Relaxed structures: Fm-3m Co2FeAl(111) on Fm-3m PtIn2(111)

4 cells of Co2FeAl(111) on 3 of PtIn2(111), with [1-10] along [1-21]; the film is strained by −2.0% and −2.0% in the plane and +2.2% along its normal. The learned potential PET-MAD placed the film on the substrate, for up to three pairs of terminations. DFT then relaxed up to 6 Å on each side of the interface, with the rest of the substrate held and the rest of the film rigid, and the same atoms of each slab alone.

The strained slab of Fm-3m Co2FeAl(111) alone (16 Al, 32 Co and 16 Fe atoms), relaxed in r2SCAN+rVV10:
64
Lattice="0 7.8221 0 -6.7742 -3.9111 0 0 0 25.6" pbc="T T F"
Co -5.308 -2.843 6.669
Co -1.921 -0.888 6.669
Co -5.308 1.068 6.669
Co -1.921 3.023 6.669
Fe -4.179 -0.888 7.526
Fe -0.792 1.068 7.526
Fe -4.179 3.023 7.526
Fe -0.792 4.979 7.526
Co -6.437 -0.888 8.183
Co -3.05 1.068 8.183
Co -6.437 3.023 8.183
Co -3.05 4.979 8.183
Al -5.308 -2.843 9.094
Al -1.921 -0.888 9.094
Al -5.308 1.068 9.094
Al -1.921 3.023 9.094
Co -4.179 -0.888 9.917
Co -0.792 1.067 9.917
Co -4.179 3.023 9.917
Co -0.792 4.978 9.917
Fe -6.437 -0.889 10.743
Fe -3.05 1.067 10.743
Fe -6.437 3.022 10.743
Fe -3.05 4.978 10.743
Co -5.308 -2.845 11.552
Co -1.921 -0.889 11.552
Co -5.308 1.067 11.552
Co -1.921 3.022 11.552
Al -4.18 -0.889 12.384
Al -0.792 1.066 12.384
Al -4.18 3.022 12.384
Al -0.792 4.978 12.384
Co -6.438 -0.889 13.216
Co -3.051 1.066 13.216
Co -6.438 3.022 13.216
Co -3.051 4.978 13.216
Fe -5.309 -2.845 14.049
Fe -1.921 -0.889 14.049
Fe -5.309 1.066 14.049
Fe -1.921 3.022 14.049
Co -4.18 -0.889 14.881
Co -0.792 1.066 14.881
Co -4.18 3.022 14.881
Co -0.792 4.978 14.881
Al -6.438 -0.889 15.714
Al -3.051 1.066 15.714
Al -6.438 3.022 15.714
Al -3.051 4.978 15.714
Co -5.309 -2.845 16.546
Co -1.921 -0.889 16.546
Co -5.309 1.066 16.546
Co -1.921 3.022 16.546
Fe -4.18 -0.889 17.379
Fe -0.792 1.066 17.379
Fe -4.18 3.022 17.379
Fe -0.792 4.978 17.379
Co -6.438 -0.889 18.211
Co -3.051 1.066 18.211
Co -6.438 3.022 18.211
Co -3.051 4.978 18.211
Al -5.309 -2.845 19.044
Al -1.921 -0.889 19.044
Al -5.309 1.066 19.044
Al -1.921 3.022 19.044

The interface (16 Al, 32 Co, 16 Fe, 24 In and 12 Pt atoms), relaxed in r2SCAN+rVV10:
100
Lattice="0 7.8221 0 -6.7742 -3.9111 0 0 0 40.32" pbc="T T F"
In -6.769 -1.303 6.73
In -4.511 2.608 6.73
In -2.253 6.519 6.73
Pt -4.511 0 7.566
Pt -6.769 3.911 7.566
Pt -2.253 3.911 7.566
In -6.769 1.305 8.492
In -2.253 1.305 8.492
In -4.511 5.216 8.492
In -6.771 -3.909 10.332
In -4.513 0.002 10.332
In -2.255 3.913 10.332
Pt -4.516 -2.607 11.248
Pt -2.258 1.304 11.248
Pt 0 5.215 11.248
In -2.258 -1.304 12.17
In -4.516 2.607 12.17
In 0 2.607 12.17
In -4.516 -2.607 14.014
In -2.258 1.304 14.014
In 0 5.215 14.014
Pt -6.732 -1.337 14.936
Pt -2.254 -1.248 14.941
Pt -4.568 2.586 14.942
In -2.256 3.911 15.574
In -4.521 -0.001 15.909
In -0.003 0 15.969
In -6.612 -1.315 17.693
In -2.349 -1.15 17.701
In -4.623 2.458 17.702
Pt -2.281 3.91 18.177
Pt -0.008 7.813 18.817
Pt -4.531 0.002 19.132
In -2.201 1.589 19.318
In -4.313 5.027 19.329
In -0.3 5.112 19.322
Fe -2.298 3.911 21.025
Fe -5.875 -1.844 21.066
Fe -2.318 -0.211 21.076
Fe -5.491 2.07 21.07
Co -4.566 0.004 21.751
Co -1.255 1.903 21.805
Co -4.564 4.016 21.802
Co -1.081 5.826 21.795
Al -3.406 -1.947 22.606
Al -0.044 0.003 22.589
Al -3.447 1.978 22.608
Al -0.055 3.889 22.608
Co -5.7 -1.946 23.445
Co -2.303 -0.009 23.448
Co -5.679 1.964 23.446
Co -2.303 3.915 23.441
Fe -4.562 0.003 24.284
Fe -1.184 1.953 24.289
Fe -4.561 3.925 24.288
Fe -1.165 5.864 24.287
Co -3.432 -1.952 25.083
Co -0.045 0.002 25.079
Co -3.434 1.957 25.083
Co -0.045 3.913 25.083
Al -5.691 -1.953 25.933
Al -2.304 0.002 25.933
Al -5.691 1.958 25.933
Al -2.304 3.913 25.93
Co -4.563 0.001 26.738
Co -1.176 1.957 26.738
Co -4.563 3.913 26.738
Co -1.176 5.868 26.738
Fe -3.434 -1.954 27.571
Fe -0.047 0.002 27.571
Fe -3.434 1.957 27.571
Fe -0.047 3.913 27.571
Co -5.692 -1.954 28.403
Co -2.305 0.001 28.403
Co -5.692 1.957 28.403
Co -2.305 3.913 28.403
Al -4.563 0.001 29.236
Al -1.176 1.957 29.236
Al -4.563 3.913 29.236
Al -1.176 5.868 29.236
Co -3.434 -1.954 30.068
Co -0.047 0.002 30.068
Co -3.434 1.957 30.068
Co -0.047 3.913 30.068
Fe -5.692 -1.954 30.901
Fe -2.305 0.001 30.901
Fe -5.692 1.957 30.901
Fe -2.305 3.913 30.901
Co -4.563 0.001 31.733
Co -1.176 1.957 31.733
Co -4.563 3.913 31.733
Co -1.176 5.868 31.733
Al -3.434 -1.954 32.566
Al -0.047 0.002 32.566
Al -3.434 1.957 32.566
Al -0.047 3.913 32.566
Co -5.692 -1.954 33.398
Co -2.305 0.001 33.398
Co -5.692 1.957 33.398
Co -2.305 3.913 33.398

The strained slab of Fm-3m Co2FeAl(111) alone (16 Al, 32 Co and 16 Fe atoms), relaxed in r2SCAN+rVV10:
64
Lattice="0 7.8221 0 -6.7742 -3.9111 0 0 0 25.6" pbc="T T F"
Fe -5.707 -1.954 6.727
Fe -2.32 0.002 6.727
Fe -5.707 1.957 6.727
Fe -2.32 3.913 6.727
Co -4.578 0 7.457
Co -1.191 1.956 7.457
Co -4.578 3.911 7.457
Co -1.191 5.867 7.457
Al -3.449 -1.955 8.241
Al -0.062 0 8.241
Al -3.449 1.956 8.241
Al -0.062 3.911 8.241
Co -5.708 -1.956 9.084
Co -2.321 0 9.084
Co -5.708 1.955 9.084
Co -2.321 3.911 9.084
Fe -4.579 0 9.936
Fe -1.192 1.955 9.936
Fe -4.579 3.911 9.936
Fe -1.192 5.866 9.936
Co -3.45 -1.956 10.731
Co -0.063 -0.001 10.731
Co -3.45 1.955 10.731
Co -0.063 3.91 10.731
Al -5.708 -1.957 11.574
Al -2.321 -0.001 11.574
Al -5.708 1.954 11.574
Al -2.321 3.91 11.574
Co -4.579 -0.001 12.384
Co -1.192 1.954 12.384
Co -4.579 3.91 12.384
Co -1.192 5.865 12.384
Fe -3.45 -1.957 13.216
Fe -0.063 -0.001 13.216
Fe -3.45 1.954 13.216
Fe -0.063 3.91 13.216
Co -5.708 -1.957 14.049
Co -2.321 -0.001 14.049
Co -5.708 1.954 14.049
Co -2.321 3.91 14.049
Al -4.579 -0.001 14.881
Al -1.192 1.954 14.881
Al -4.579 3.91 14.881
Al -1.192 5.865 14.881
Co -3.45 -1.957 15.714
Co -0.063 -0.001 15.714
Co -3.45 1.954 15.714
Co -0.063 3.91 15.714
Fe -5.708 -1.957 16.546
Fe -2.321 -0.001 16.546
Fe -5.708 1.954 16.546
Fe -2.321 3.91 16.546
Co -4.579 -0.001 17.379
Co -1.192 1.954 17.379
Co -4.579 3.91 17.379
Co -1.192 5.865 17.379
Al -3.45 -1.957 18.211
Al -0.063 -0.001 18.211
Al -3.45 1.954 18.211
Al -0.063 3.91 18.211
Co -5.708 -1.957 19.044
Co -2.321 -0.001 19.044
Co -5.708 1.954 19.044
Co -2.321 3.91 19.044

The interface (16 Al, 32 Co, 16 Fe, 24 In and 12 Pt atoms), relaxed in r2SCAN+rVV10:
100
Lattice="0 7.8221 0 -6.7742 -3.9111 0 0 0 40.32" pbc="T T F"
In -6.769 -1.303 6.699
In -4.511 2.608 6.699
In -2.253 6.519 6.699
Pt -4.511 0 7.534
Pt -6.769 3.911 7.534
Pt -2.253 3.911 7.534
In -6.769 1.305 8.46
In -2.253 1.305 8.46
In -4.511 5.216 8.46
In -6.771 -3.909 10.3
In -4.513 0.002 10.3
In -2.255 3.913 10.3
Pt -4.516 -2.607 11.216
Pt -2.258 1.304 11.216
Pt 0 5.215 11.216
In -2.258 -1.304 12.138
In -4.516 2.607 12.138
In 0 2.607 12.138
In -4.516 -2.607 13.982
In -2.258 1.304 13.982
In 0 5.215 13.982
Pt -2.267 -1.298 14.89
Pt -4.504 2.615 14.893
Pt -0.009 2.598 14.892
In -4.531 0.009 15.835
In -0.001 7.806 15.841
In -2.243 3.919 15.852
In -6.773 -1.39 17.619
In -2.331 -1.278 17.619
In -4.442 2.665 17.621
Pt -6.695 -3.85 18.708
Pt -4.508 -0.122 18.689
In -6.764 1.305 18.682
Pt -2.358 3.963 18.743
In -2.274 1.297 19.302
In -4.539 -2.607 19.751
Al -3.398 -0.526 21.092
Al -0.162 1.244 21.096
Al -3.324 3.154 21.094
Al -0.058 5.188 21.258
Co -5.672 -0.711 21.878
Co -5.657 3.269 21.867
Co -2.348 5.209 21.875
Co -2.296 1.289 22.025
Fe -4.56 -2.626 22.671
Fe -4.568 1.305 22.66
Fe -1.149 3.242 22.663
Fe -1.181 7.135 22.662
Co -3.427 -0.665 23.53
Co -0.047 1.286 23.532
Co -3.426 3.237 23.531
Co -0.042 5.197 23.579
Al -5.682 -0.675 24.344
Al -5.685 3.248 24.341
Al -2.308 5.195 24.342
Al -2.301 1.285 24.396
Co -4.559 -2.626 25.168
Co -4.566 1.285 25.175
Co -1.168 3.247 25.177
Co -1.167 7.145 25.176
Fe -3.43 -0.672 25.992
Fe -0.042 1.285 25.993
Fe -3.43 3.241 25.992
Fe -0.043 5.196 26.007
Co -5.688 -0.671 26.812
Co -2.301 1.284 26.812
Co -5.688 3.24 26.812
Co -2.301 5.195 26.812
Al -4.559 -2.627 27.644
Al -1.172 -0.671 27.644
Al -4.559 1.284 27.644
Al -1.172 3.24 27.644
Co -3.43 -0.671 28.477
Co -0.043 1.284 28.477
Co -3.43 3.24 28.477
Co -0.043 5.195 28.477
Fe -5.688 -0.671 29.309
Fe -2.301 1.284 29.309
Fe -5.688 3.24 29.309
Fe -2.301 5.195 29.309
Co -4.559 -2.627 30.142
Co -1.172 -0.671 30.142
Co -4.559 1.284 30.142
Co -1.172 3.24 30.142
Al -3.43 -0.671 30.974
Al -0.043 1.284 30.974
Al -3.43 3.24 30.974
Al -0.043 5.195 30.974
Co -5.688 -0.671 31.807
Co -2.301 1.284 31.807
Co -5.688 3.24 31.807
Co -2.301 5.195 31.807
Fe -4.559 -2.627 32.639
Fe -1.172 -0.671 32.639
Fe -4.559 1.284 32.639
Fe -1.172 3.24 32.639
Co -3.43 -0.671 33.472
Co -0.043 1.284 33.472
Co -3.43 3.24 33.472
Co -0.043 5.195 33.472

The strained slab of Fm-3m Co2FeAl(111) alone (16 Al, 32 Co and 16 Fe atoms), relaxed in r2SCAN+rVV10:
64
Lattice="0 7.8221 0 -6.7742 -3.9111 0 0 0 25.6" pbc="T T F"
Al -3.431 -0.674 6.71
Al -0.044 1.281 6.71
Al -3.431 3.237 6.71
Al -0.044 5.192 6.71
Co -5.689 -0.674 7.553
Co -2.302 1.281 7.553
Co -5.689 3.236 7.553
Co -2.302 5.192 7.553
Fe -4.56 -2.629 8.181
Fe -1.173 -0.674 8.181
Fe -4.56 1.282 8.181
Fe -1.173 3.237 8.181
Co -3.43 -0.673 9.133
Co -0.043 1.283 9.133
Co -3.43 3.238 9.133
Co -0.043 5.194 9.133
Al -5.689 -0.673 9.938
Al -2.301 1.282 9.938
Al -5.689 3.238 9.938
Al -2.301 5.193 9.938
Co -4.56 -2.629 10.748
Co -1.172 -0.673 10.748
Co -4.56 1.282 10.748
Co -1.172 3.238 10.748
Fe -3.43 -0.673 11.562
Fe -0.043 1.283 11.562
Fe -3.43 3.238 11.562
Fe -0.043 5.194 11.562
Co -5.688 -0.672 12.384
Co -2.301 1.283 12.384
Co -5.688 3.239 12.384
Co -2.301 5.194 12.384
Al -4.559 -2.628 13.216
Al -1.172 -0.673 13.216
Al -4.559 1.283 13.216
Al -1.172 3.239 13.216
Co -3.43 -0.673 14.049
Co -0.043 1.283 14.049
Co -3.43 3.239 14.049
Co -0.043 5.194 14.049
Fe -5.688 -0.672 14.881
Fe -2.301 1.283 14.881
Fe -5.688 3.239 14.881
Fe -2.301 5.194 14.881
Co -4.559 -2.628 15.714
Co -1.172 -0.673 15.714
Co -4.559 1.283 15.714
Co -1.172 3.239 15.714
Al -3.43 -0.673 16.546
Al -0.043 1.283 16.546
Al -3.43 3.239 16.546
Al -0.043 5.194 16.546
Co -5.688 -0.672 17.379
Co -2.301 1.283 17.379
Co -5.688 3.239 17.379
Co -2.301 5.194 17.379
Fe -4.559 -2.628 18.211
Fe -1.172 -0.673 18.211
Fe -4.559 1.283 18.211
Fe -1.172 3.239 18.211
Co -3.43 -0.673 19.044
Co -0.043 1.283 19.044
Co -3.43 3.239 19.044
Co -0.043 5.194 19.044
